Relaxed point defects in SrHfO3 (Pnma)

Each is one defect in a periodic cell, named by the atoms that it adds and removes. Nearby atoms may have rearranged, and its site needn't be the most stable one. Unless it was free, the lattice is the bulk crystal's, which may come from another functional.

One O vacancy (Hf16O47Sr16, charge +2), loosely relaxed in r2SCAN:
79
Lattice="0 0 11.5367 -5.7977 -8.1643 5.7684 5.7977 -8.1643 5.7684" pbc="T T T"
Hf -2.889 -4.081 2.903
Sr -0.159 -2.055 2.928
O 1.32 -3.776 4.194
O -1.59 -3.793 4.479
O -0.035 -6.123 5.361
Sr -2.784 -6.124 5.744
Hf -0.001 -8.153 5.767
Sr 2.99 -6.123 5.822
Hf 0 -4.095 5.767
O 0.075 -2.041 6.128
O 1.571 -7.883 7.086
O -4.218 -7.757 7.14
O 1.569 -4.364 7.087
O 4.462 -7.91 7.336
O -1.36 -7.763 7.369
O -1.361 -4.484 7.365
O -2.832 -10.234 8.205
O 2.931 -10.206 8.307
Hf -2.899 -8.36 8.585
Hf 2.89 -8.162 8.65
Sr 0.2 -6.124 8.638
Hf 2.891 -4.085 8.649
Sr -0.019 -10.275 8.673
Sr -0.022 -1.975 8.672
O 2.873 -6.123 9.026
O -4.447 -8.294 9.927
O 1.336 -11.992 9.995
O 1.303 -8.447 9.953
O 1.307 -3.799 9.956
O -1.572 -11.923 10.221
O 4.227 -8.44 10.214
O -1.636 -8.29 10.201
O -1.633 -3.957 10.197
O -0.124 -14.288 11.15
O -0.044 -6.123 11.195
Sr 2.782 -10.14 11.422
Hf -0.004 -16.313 11.547
Hf -0.004 -12.262 11.546
Hf 0.007 -8.158 11.54
Hf 0.007 -4.089 11.539
Sr -2.994 -10.208 11.551
Sr 3.016 -6.123 11.574
Sr -2.763 -6.123 11.707
O 0.068 -10.208 11.912
O 0.068 -2.039 11.91
O 1.594 -7.877 12.842
O 1.592 -4.369 12.845
O 1.579 -12.656 12.91
O -4.21 -7.905 12.858
O -1.337 -12.503 13.102
O -1.312 -7.906 13.121
O 4.496 -7.887 13.126
O -1.312 -4.34 13.119
O 2.965 -10.179 13.973
O -2.867 -10.205 14.076
Sr -0.039 -14.288 14.413
Hf 2.9 -12.052 14.352
Hf -2.889 -8.166 14.44
Hf 2.905 -8.119 14.435
Sr 0.111 -6.124 14.374
Hf 2.906 -4.129 14.435
Sr -0.159 -10.188 14.465
O -2.938 -6.123 14.739
O 2.839 -6.124 14.827
O 1.354 -12.119 15.696
O 1.317 -8.469 15.73
O -4.466 -8.419 15.759
O -1.569 -11.971 15.98
O -1.594 -8.455 16.018
O 4.223 -8.488 15.991
O -0.096 -14.288 16.964
Sr -3.016 -10.271 17.191
Hf 0.004 -16.316 17.308
Hf 0.005 -12.26 17.308
Sr 2.804 -10.204 17.318
O 0.076 -10.207 17.665
O 1.585 -12.507 18.628
O -1.304 -12.525 18.891
Sr 0.115 -14.287 20.161

One O vacancy (Hf16O47Sr16), loosely relaxed in r2SCAN:
79
Lattice="0 0 11.5367 -5.7977 -8.1643 5.7684 5.7977 -8.1643 5.7684" pbc="T T T"
Hf -0.003 -0.004 0.002
Hf -2.898 -4.082 2.887
Hf 2.898 -4.083 2.886
Sr -0.139 -2.033 2.914
O 1.285 -3.796 4.159
O -1.611 -3.795 4.487
O -0.074 -6.124 5.396
Sr -2.774 -6.122 5.824
Sr 3.026 -6.121 5.8
Hf 0 -4.081 5.765
O 0.087 -2.036 6.132
O 1.617 -7.888 7.043
O 1.614 -4.358 7.046
O -4.179 -7.9 7.05
O -1.283 -7.91 7.373
O 4.507 -7.891 7.373
O -1.287 -4.335 7.373
O -2.818 -10.201 8.278
O 2.967 -10.206 8.278
Hf -2.899 -8.159 8.648
Sr 0.114 -6.123 8.615
Hf -2.902 -4.09 8.649
Sr -0.124 -10.208 8.675
Hf 2.893 -8.165 8.654
Hf 2.893 -4.082 8.653
Sr -0.127 -2.039 8.674
O 2.839 -6.123 9.033
O 1.285 -11.969 9.932
O -4.501 -8.405 9.925
O 1.283 -8.449 9.932
O 1.285 -3.798 9.933
O -1.613 -11.965 10.258
O -1.618 -8.42 10.258
O 4.185 -8.447 10.257
O -1.62 -3.83 10.255
O -0.068 -14.287 11.17
O -0.051 -6.126 11.176
Hf -0.002 -12.242 11.536
Sr -3.023 -10.201 11.513
Sr 2.765 -10.205 11.504
Hf 0.002 -8.164 11.539
Hf 0.001 -4.086 11.538
Sr -2.762 -6.123 11.577
Sr 3.025 -6.124 11.569
O 0.068 -10.204 11.915
O 0.068 -2.044 11.912
O 1.612 -12.511 12.823
O -4.185 -7.883 12.818
O 1.621 -7.894 12.813
O 1.62 -4.356 12.813
O -1.291 -12.521 13.139
O -1.281 -7.889 13.146
O 4.518 -7.89 13.147
O -1.284 -4.359 13.145
O -2.833 -10.205 14.046
O 2.981 -10.212 14.048
Sr 0.102 -14.292 14.395
Hf -2.897 -8.165 14.424
Hf 2.899 -8.164 14.422
Sr 0.132 -6.124 14.39
Sr -0.144 -10.209 14.453
O -2.967 -6.124 14.799
O 2.823 -6.124 14.801
O 1.297 -12.001 15.693
O 1.283 -8.452 15.694
O -4.515 -8.441 15.698
O -1.61 -11.965 16.022
O -1.614 -8.449 16.028
O 4.181 -8.447 16.031
O -0.099 -14.287 16.937
Hf 0 -16.321 17.306
Hf 0.001 -12.252 17.307
Sr -3.032 -10.208 17.274
Sr 2.771 -10.214 17.283
Hf 0.002 -8.167 17.303
O 0.084 -10.21 17.671
O 1.612 -12.529 18.588
O -1.283 -12.523 18.913
Sr 0.13 -14.288 20.164

One O vacancy (Hf16O47Sr16, charge +2), relaxed in HSE06:
79
Lattice="0 0 11.5367 -5.7977 -8.1643 5.7684 5.7977 -8.1643 5.7684" pbc="T T T"
Hf -2.891 -4.082 2.904
Sr -0.162 -2.061 2.926
O 1.321 -3.779 4.195
O -1.588 -3.793 4.477
O -0.036 -6.124 5.36
Hf 0 -8.153 5.767
Sr -2.781 -6.124 5.756
Sr 2.992 -6.123 5.823
Hf 0 -4.094 5.767
O 0.077 -2.04 6.127
O 1.569 -7.881 7.086
O -4.219 -7.759 7.143
O 1.568 -4.367 7.089
O 4.461 -7.908 7.336
O -1.359 -7.771 7.365
O -1.361 -4.476 7.364
O -2.829 -10.237 8.203
O 2.933 -10.207 8.307
Hf -2.896 -8.368 8.58
Hf 2.891 -8.164 8.65
Sr 0.188 -6.124 8.637
Hf 2.891 -4.083 8.65
Sr -0.013 -10.279 8.671
Sr -0.014 -1.969 8.671
O 2.864 -6.124 9.023
O -4.443 -8.293 9.926
O 1.335 -11.994 9.996
O 1.303 -8.447 9.955
O 1.305 -3.8 9.957
O -1.571 -11.925 10.219
O 4.23 -8.44 10.213
O -1.639 -8.291 10.201
O -1.636 -3.954 10.199
O -0.126 -14.288 11.151
O -0.045 -6.123 11.199
Sr 2.78 -10.141 11.417
Hf -0.005 -16.315 11.547
Hf -0.005 -12.261 11.547
Hf 0.005 -8.157 11.54
Hf 0.005 -4.09 11.54
Sr -2.996 -10.213 11.554
Sr 3.015 -6.123 11.57
Sr -2.757 -6.123 11.724
O 0.068 -10.207 11.908
O 0.068 -2.04 11.907
O 1.593 -7.875 12.842
O 1.591 -4.372 12.845
O 1.577 -12.654 12.914
O -4.21 -7.903 12.858
O -1.339 -12.505 13.102
O -1.311 -7.906 13.123
O 4.494 -7.884 13.124
O -1.313 -4.341 13.121
O 2.968 -10.173 13.972
O -2.864 -10.205 14.075
Hf 2.902 -12.043 14.349
Sr -0.046 -14.288 14.409
Hf -2.891 -8.165 14.441
Hf 2.904 -8.118 14.434
Sr 0.109 -6.124 14.375
Hf 2.905 -4.128 14.434
Sr -0.162 -10.186 14.463
O -2.938 -6.124 14.747
O 2.839 -6.123 14.825
O 1.357 -12.12 15.697
O 1.318 -8.467 15.73
O -4.466 -8.417 15.761
O -1.566 -11.971 15.98
O -1.591 -8.454 16.017
O 4.223 -8.486 15.989
O -0.095 -14.288 16.961
Sr -3.018 -10.271 17.185
Hf 0.006 -16.315 17.309
Hf 0.006 -12.261 17.309
Sr 2.802 -10.2 17.323
O 0.078 -10.208 17.664
O 1.586 -12.508 18.629
O -1.306 -12.528 18.89
Sr 0.123 -14.288 20.158

One O vacancy (Hf16O47Sr16), relaxed in HSE06:
79
Lattice="0 0 11.5367 -5.7977 -8.1643 5.7684 5.7977 -8.1643 5.7684" pbc="T T T"
Hf -2.898 -4.083 2.888
Sr -0.139 -2.038 2.915
O 1.286 -3.801 4.159
O -1.611 -3.795 4.489
O -0.077 -6.123 5.399
Sr -2.774 -6.124 5.826
Sr 3.029 -6.124 5.801
Hf 0.001 -4.079 5.765
O 0.091 -2.035 6.13
O 1.614 -7.885 7.044
O 1.612 -4.362 7.047
O -4.182 -7.903 7.054
O -1.285 -7.914 7.374
O 4.509 -7.893 7.373
O -1.286 -4.332 7.371
O -2.818 -10.211 8.278
O 2.971 -10.207 8.277
Hf -2.898 -8.176 8.644
Sr 0.106 -6.122 8.621
Sr -0.126 -10.21 8.673
Hf 2.893 -8.166 8.653
Hf 2.893 -4.082 8.653
Sr -0.126 -2.038 8.672
O 2.83 -6.124 9.031
O 1.286 -11.968 9.935
O -4.501 -8.407 9.923
O 1.283 -8.45 9.929
O 1.284 -3.798 9.931
O -1.613 -11.968 10.259
O -1.623 -8.423 10.256
O 4.188 -8.448 10.255
O -1.621 -3.826 10.255
O -0.071 -14.288 11.171
O -0.052 -6.123 11.18
Hf -0.002 -12.245 11.539
Sr -3.027 -10.204 11.513
Sr 2.766 -10.202 11.506
Hf 0 -8.162 11.535
Hf 0.001 -4.085 11.536
Hf -0.002 -0.003 11.538
Sr -2.758 -6.123 11.588
Sr 3.024 -6.123 11.566
O 0.069 -10.204 11.91
O 0.069 -2.043 11.91
O 1.614 -12.51 12.824
O -4.184 -7.883 12.818
O 1.62 -7.892 12.812
O 1.618 -4.356 12.814
O -1.292 -12.52 13.139
O -1.282 -7.89 13.147
O 4.518 -7.888 13.147
O -1.283 -4.359 13.145
O -2.827 -10.204 14.046
O 2.986 -10.2 14.047
Sr 0.094 -14.288 14.396
Hf 2.899 -12.235 14.413
Hf -2.899 -8.164 14.425
Hf 2.899 -8.161 14.422
Sr 0.129 -6.124 14.392
Hf 2.9 -4.087 14.422
Sr -0.139 -10.209 14.451
O -2.968 -6.123 14.801
O 2.822 -6.124 14.799
O 1.299 -12 15.693
O -4.515 -8.442 15.7
O 1.283 -8.446 15.694
O -1.609 -11.962 16.021
O -1.614 -8.452 16.027
O 4.183 -8.443 16.029
O -0.102 -14.288 16.94
Hf 0.002 -16.321 17.306
Hf 0.001 -12.254 17.306
Sr -3.033 -10.209 17.274
Sr 2.772 -10.208 17.281
Hf 0.001 -8.168 17.302
O 0.09 -10.212 17.668
O 1.612 -12.527 18.587
O -1.281 -12.524 18.913
Sr 0.137 -14.288 20.164

One interstitial Li atom (Hf40LiO120Sr40, charge +1), relaxed in r2SCAN:
201
Lattice="5.7977 8.1643 -11.5367 5.7977 -8.1643 -11.5367 -11.5954 8.1643 -5.7684" pbc="T T T"
O 2.967 6.122 -26.334
Sr -0.142 6.124 -25.923
O 1.273 4.352 -24.688
O 1.277 7.894 -24.688
O 4.166 4.35 -24.35
O -1.623 7.894 -24.341
O 5.704 2.044 -23.448
Hf 0.002 4.086 -23.071
Hf 5.79 4.084 -23.077
Sr 2.763 6.123 -23.106
Hf 0.001 8.169 -23.078
Sr -2.764 10.223 -23.053
Sr 8.806 2.027 -23.049
O 0.074 6.127 -22.706
O 7.396 0.286 -21.775
O 1.625 3.799 -21.809
O 7.406 3.802 -21.803
O 1.608 8.442 -21.792
O 10.301 0.275 -21.47
O 4.517 3.8 -21.462
O -1.283 8.445 -21.461
O -1.268 3.827 -21.434
O 2.98 6.121 -20.567
O -2.851 6.135 -20.513
Sr 0.151 2.008 -20.271
Hf 8.692 0.002 -20.18
Sr 5.929 2.044 -20.211
Hf -2.891 4.078 -20.176
Hf 2.91 4.079 -20.203
Sr -0.156 6.137 -20.165
Hf -2.902 8.197 -20.213
Hf 2.892 8.158 -20.184
Sr 0.137 10.215 -20.223
Hf -2.903 12.255 -20.192
O -2.96 2.049 -19.802
O 2.815 2.04 -19.813
O 8.617 2.045 -19.811
O -2.978 10.214 -19.814
O -4.571 7.921 -18.951
O 1.277 -0.291 -18.919
O 7.073 -0.281 -18.914
O -4.55 4.363 -18.927
O 1.267 4.376 -18.947
O 7.074 4.365 -18.916
O 1.273 7.86 -18.902
O -4.517 12.531 -18.912
O 4.178 -0.272 -18.578
O 4.17 4.358 -18.576
O -1.649 7.887 -18.563
O -1.655 4.42 -18.501
O -0.083 2.028 -17.728
O 5.72 2.044 -17.672
O -0.069 10.197 -17.686
Sr -3.352 6.218 -17.605
Hf 0.075 4.006 -17.361
Sr 2.764 -2.047 -17.341
Sr 8.559 -2.042 -17.323
Hf -0.007 -0.019 -17.31
Hf 5.8 -0.002 -17.307
Sr 3.07 2.014 -17.278
Sr -2.772 2.06 -17.265
Hf 5.796 4.089 -17.306
Sr 2.773 6.135 -17.322
Hf -0.007 8.163 -17.299
Sr -2.765 10.203 -17.273
O -5.797 6.134 -16.974
O 5.872 -2.039 -16.93
O 0.087 6.101 -16.858
O 5.866 6.127 -16.929
O -5.726 14.291 -16.924
Li -1.497 5.591 -16.156
O 1.638 3.766 -16.054
O -4.198 8.408 -16.06
O 7.428 -4.353 -16.021
O -4.187 0.291 -16.029
O 1.608 0.289 -16.042
O 7.427 0.289 -16.048
O -4.21 3.817 -16.022
O 7.413 3.808 -16.033
O 1.608 8.442 -16.018
O -4.189 11.962 -16.032
O -1.288 0.291 -15.704
O 4.513 0.271 -15.694
O -1.269 3.826 -15.711
O 4.521 3.818 -15.689
O -1.277 8.469 -15.7
O -1.289 11.963 -15.7
O -2.743 6.108 -14.943
O 2.958 -2.039 -14.795
O 2.908 6.124 -14.774
Sr -5.685 2.031 -14.458
Sr 5.926 2.044 -14.457
Hf -2.891 8.149 -14.453
Sr 0.132 10.21 -14.451
Hf 2.887 -4.083 -14.425
Sr -0.143 -2.046 -14.389
Sr 5.609 -2.04 -14.415
Hf -2.902 -0.004 -14.428
Hf 2.877 0.005 -14.428
Sr 0.126 2.043 -14.442
Hf -2.918 4.069 -14.402
Hf 2.91 4.072 -14.421
Sr -5.96 6.124 -14.414
Sr 5.668 6.126 -14.389
Hf 2.916 8.181 -14.42
Sr -5.671 10.213 -14.448
Hf -2.905 12.241 -14.427
Sr 0.048 6.179 -14.196
O 2.824 2.042 -14.05
O -2.97 2.051 -14.053
O -2.987 10.186 -14.072
O 1.265 -3.809 -13.154
O 1.257 -0.27 -13.159
O -4.496 7.842 -13.162
O 1.3 4.322 -13.126
O -4.504 4.408 -13.148
O 1.327 7.94 -13.093
O 4.152 -3.815 -12.808
O -1.63 -0.273 -12.813
O 4.136 -0.262 -12.805
O -7.412 4.363 -12.821
O -1.615 4.381 -12.821
O 4.182 4.373 -12.818
O -7.409 7.883 -12.828
O -1.596 7.861 -12.842
O 4.195 7.876 -12.822
O -7.422 12.516 -12.797
O 5.709 -6.125 -11.918
O -5.86 2.048 -11.918
O -0.088 2.042 -11.908
O 5.694 2.055 -11.919
O -5.865 10.201 -11.903
Sr 2.755 -2.043 -11.573
Hf -5.795 8.151 -11.553
Hf 5.758 -4.101 -11.537
Hf -0.011 -0.001 -11.537
Hf 5.731 0.041 -11.543
Sr -2.773 2.029 -11.495
Sr 2.996 2.065 -11.51
Hf -5.799 4.089 -11.538
Hf -0.009 4.072 -11.523
Hf 5.792 4.091 -11.535
Sr -3.029 6.129 -11.548
Sr 2.792 6.13 -11.543
Hf -0.007 8.186 -11.512
Sr -8.562 10.206 -11.505
Sr -2.778 10.205 -11.524
O 0.062 -2.041 -11.169
O -5.73 6.122 -11.156
O 0.084 6.127 -11.201
O 1.606 0.281 -10.264
O -4.182 3.807 -10.263
O -4.179 8.435 -10.27
O 1.6 3.81 -10.244
O 4.5 -4.37 -9.929
O -1.293 0.279 -9.926
O 4.5 0.305 -9.926
O -7.082 3.808 -9.935
O -1.288 3.803 -9.926
O 4.507 3.813 -9.926
O -7.083 8.436 -9.943
O -1.291 8.443 -9.927
O 2.969 -2.037 -9.034
O -8.628 6.127 -9.03
O -2.818 6.122 -9.019
O 2.971 6.125 -9.014
Hf 2.887 -4.08 -8.656
Hf 2.884 0.006 -8.654
Sr 0.12 2.04 -8.673
Hf -8.695 8.166 -8.652
Sr -0.137 -2.036 -8.626
Hf -2.903 4.081 -8.647
Hf 2.894 4.082 -8.642
Sr -5.937 6.119 -8.625
Sr -0.127 6.119 -8.625
Hf -2.904 8.161 -8.648
O -2.985 2.038 -8.276
O 2.81 2.043 -8.27
O 1.278 -0.28 -7.377
O -4.519 4.361 -7.378
O 1.28 4.367 -7.369
O -10.31 7.889 -7.377
O -1.621 -0.272 -7.039
O -7.415 4.359 -7.048
O -1.615 4.354 -7.042
O -7.415 7.87 -7.049
O -0.072 2.044 -6.132
Sr 2.768 -2.038 -5.8
Hf 0.002 0.002 -5.767
Hf -5.802 4.075 -5.771
Hf 0.002 4.083 -5.764
Sr -8.833 6.12 -5.804
Sr -2.768 2.041 -5.738
O -5.726 6.118 -5.39
O 1.616 0.287 -4.49
O -4.186 3.797 -4.498
O -1.28 0.271 -4.158
O -1.282 3.818 -4.155
Sr 0.135 2.049 -2.92
O -2.966 2.046 -2.519
Hf 0.001 0 -0.002

One Hf vacancy (Hf15O48Sr16), relaxed in r2SCAN:
79
Lattice="0 0 11.5367 -5.7977 8.1643 5.7684 0 -16.3286 -11.5367" pbc="T T T"
O -1.598 -11.995 -7.074
O -0.046 -14.287 -6.139
Sr -2.983 -10.164 -5.904
O -4.502 -7.832 -4.323
O -1.288 -12.527 -4.161
O -1.422 -7.916 -4.246
O -2.939 -10.173 -3.355
Sr -0.192 -10.231 -2.898
Sr -5.634 -5.943 -2.86
Hf -2.897 -8.185 -2.802
O -2.99 -6.123 -2.506
O -4.506 -8.497 -1.558
O -4.491 -3.815 -1.6
O -1.6 -11.825 -1.345
O -1.624 -8.526 -1.313
O -1.562 -3.59 -1.26
O -0.127 -6.133 -0.647
Hf -0.001 -4.292 -0.133
Sr -3.103 -1.971 -0.102
Sr -3.081 -10.249 -0.038
Hf -5.793 -4.07 0.018
Sr -2.864 -6.13 0.062
O -5.751 -2.027 0.359
O -4.122 0.264 1.21
O -4.19 -7.886 1.258
O -4.164 -4.315 1.264
O -1.27 -7.73 1.499
O -1.218 -4.306 1.526
O -1.248 -12.498 1.58
O -1.036 0.373 1.718
O -2.707 -10.218 2.405
O -2.659 -1.996 2.377
Sr -5.641 1.982 2.632
Hf -2.893 -12.239 2.816
Hf -2.892 -8.193 2.845
Sr -0.11 -10.239 2.91
Sr -5.672 -6.238 2.918
Hf -2.878 -4.042 2.859
Hf -2.94 -0.04 2.92
Sr -0.13 -2.075 3.048
O -2.939 -6.08 3.191
O -2.91 2.02 3.219
O -4.322 -8.503 4.141
O -4.434 -3.612 4.133
O -4.542 -0.32 4.054
O -4.492 4.525 4.175
O -1.551 -8.48 4.4
O -1.569 -3.738 4.446
O -1.65 -0.311 4.516
O -5.745 -5.92 5.261
O -0.167 -6.116 5.43
Hf -0.03 -8.137 5.712
Sr -3.205 -6.319 5.66
Hf -5.775 -4.032 5.719
Hf -0.017 -4.095 5.797
Sr -3.022 -2.068 5.752
Hf -5.786 -0.011 5.772
Hf -0.019 -0.017 5.785
Sr -2.672 2.078 5.797
O -5.654 -1.961 6.197
O -4.184 0.442 6.922
O -5.729 7.805 6.892
O -4.138 -4.333 7.028
O -4.219 3.92 6.956
O -1.302 0.301 7.366
O -1.219 -4.315 7.451
O -2.943 -2.024 8.222
Hf -2.861 -4.048 8.623
Hf -2.942 0.024 8.641
Hf -2.925 4.107 8.643
Sr -5.71 2.055 8.686
Sr -0.177 -1.83 8.822
O -3.019 2.092 9.005
O -4.623 -0.229 9.835
O -4.526 4.385 9.928
O -1.788 -0.293 10.192
Sr -2.391 1.825 11.497
O -5.73 6.122 11.951
O -4.148 3.743 12.777
